Relaxed structures: CdS0.5Se0.25Te0.25/Zn0.625Mg0.375S0.1875Te0.8125 on CdSe(001)

Each layer is strained to the substrate's lattice, and an alloy is one quasirandom cell.

Bulk CdS0.5Se0.25Te0.25, strained in its (001) plane (16 Cd, 8 S, 4 Se and 4 Te atoms), relaxed in r2SCAN+rVV10:
32
Lattice="8.6479 0 0 0 8.6479 0 0 0 12.0707" pbc="T T T"
Cd 4.422 4.229 0.746
Cd 8.558 4.152 0.652
Cd 0.064 0.165 0.817
Cd 4.258 0.095 0.907
S 2.125 0.083 2.33
Se 6.52 0.07 2.326
Te 2.129 4.268 2.333
Se 6.528 4.253 2.345
Cd 6.646 6.493 3.772
Cd 2.005 6.65 3.786
Cd 2.159 2.023 3.988
Cd 6.494 2.15 3.973
S 4.324 2.121 5.341
Te 4.325 6.516 5.347
S 0.003 2.128 5.353
S 0.003 6.522 5.364
Cd 0.062 4.31 6.696
Cd 8.647 0.017 6.788
Cd 4.254 4.16 6.85
Cd 4.326 0.155 6.945
S 2.119 0.075 8.238
S 6.53 0.089 8.22
S 2.113 4.243 8.233
Se 6.526 4.245 8.227
Cd 2.156 6.479 9.485
Cd 6.487 6.561 9.52
Cd 6.558 2.089 9.803
Cd 2.088 2.158 9.751
S 0.01 2.108 11.24
Se 4.315 2.113 11.239
Te 0.005 6.526 11.261
Te 4.315 6.531 11.252

A superlattice of the two layers (24 Cd, 7 Mg, 16 S, 6 Se, 26 Te and 17 Zn atoms), relaxed in r2SCAN:
96
Lattice="8.6479 0 0 0 8.6479 0 0 0 36.2042" pbc="T T T"
Cd 8.59 4.287 0.604
Cd 4.403 4.361 0.713
Cd 0.04 0.072 0.799
Cd 4.291 0.002 0.903
S 2.127 0.046 2.304
Se 6.53 0.03 2.348
Te 2.129 4.304 2.325
Se 6.537 4.302 2.297
Cd 6.649 6.473 3.821
Cd 2.004 6.655 3.822
Cd 2.161 2.018 3.936
Cd 6.497 2.178 3.92
S 0.006 2.133 5.327
S 4.326 2.125 5.315
S 0.008 6.521 5.406
Te 4.323 6.514 5.379
Cd 0.065 4.292 6.713
Cd 0 0.041 6.804
Cd 4.323 0.172 6.948
Cd 4.255 4.145 6.86
S 6.526 0.092 8.238
Se 6.525 4.241 8.249
S 2.123 0.08 8.264
S 2.118 4.241 8.259
Cd 2.156 6.478 9.52
Cd 6.487 6.562 9.544
Cd 6.55 2.086 9.831
Cd 2.097 2.165 9.788
S 0.008 2.112 11.267
Se 4.319 2.116 11.282
Te 0.001 6.526 11.301
Te 4.319 6.529 11.294
Cd 8.532 4.149 12.764
Cd 0.08 0.174 12.923
Cd 4.454 4.23 12.869
Cd 4.245 0.095 13.022
Se 6.524 0.094 14.424
Te 2.128 4.248 14.418
S 2.123 0.093 14.465
Se 6.535 4.225 14.507
Cd 6.649 6.52 15.861
Cd 2.016 6.619 15.876
Cd 2.143 2.055 16.121
Cd 6.505 2.103 16.15
Te 4.333 6.494 17.431
S 4.303 2.097 17.527
S 0.009 6.531 17.47
S 0.018 2.121 17.554
Zn 0.002 4.351 18.605
Zn 4.335 4.145 18.722
Zn 0.103 8.623 18.697
Zn 4.202 0.109 18.821
S 2.121 8.6 20.019
Te 6.513 0.035 20.139
Te 2.13 4.356 20.131
Te 6.522 4.288 20.213
Zn 2.158 6.677 21.418
Mg 2.086 1.922 21.495
Zn 6.484 6.543 21.636
Zn 6.543 2.1 21.749
Te 4.253 6.603 23.036
Te 4.312 2.053 23.143
Te 0.064 6.607 23.063
Te 0.002 2.066 23.307
Mg 4.309 4.357 24.625
Mg 8.629 4.424 24.733
Zn 0.14 8.561 24.843
Zn 4.181 8.617 24.752
S 2.2 8.576 26.125
Te 6.442 8.55 26.2
Te 2.188 4.369 26.319
Te 6.425 4.452 26.383
Mg 2.178 1.927 27.57
Mg 6.476 2.114 27.837
Mg 2.371 6.701 27.768
Zn 6.308 6.592 27.96
Te 8.632 6.545 29.253
S 4.337 6.561 29.304
Te 0.09 2.081 29.38
Te 4.236 2.097 29.393
Zn 4.299 4.53 30.605
Zn 0.023 4.36 30.718
Zn 4.219 8.455 30.778
Zn 0.156 8.57 30.906
S 2.215 8.499 32.146
Te 2.2 4.443 32.18
Te 6.453 4.36 32.177
Te 6.465 8.606 32.204
Mg 2.236 1.945 33.476
Zn 2.166 6.648 33.636
Zn 6.425 2.147 33.664
Zn 6.486 6.496 33.748
Te 8.63 2.112 35.085
Te 0.029 6.561 35.191
Te 4.303 6.565 35.215
Te 4.349 2.12 35.252
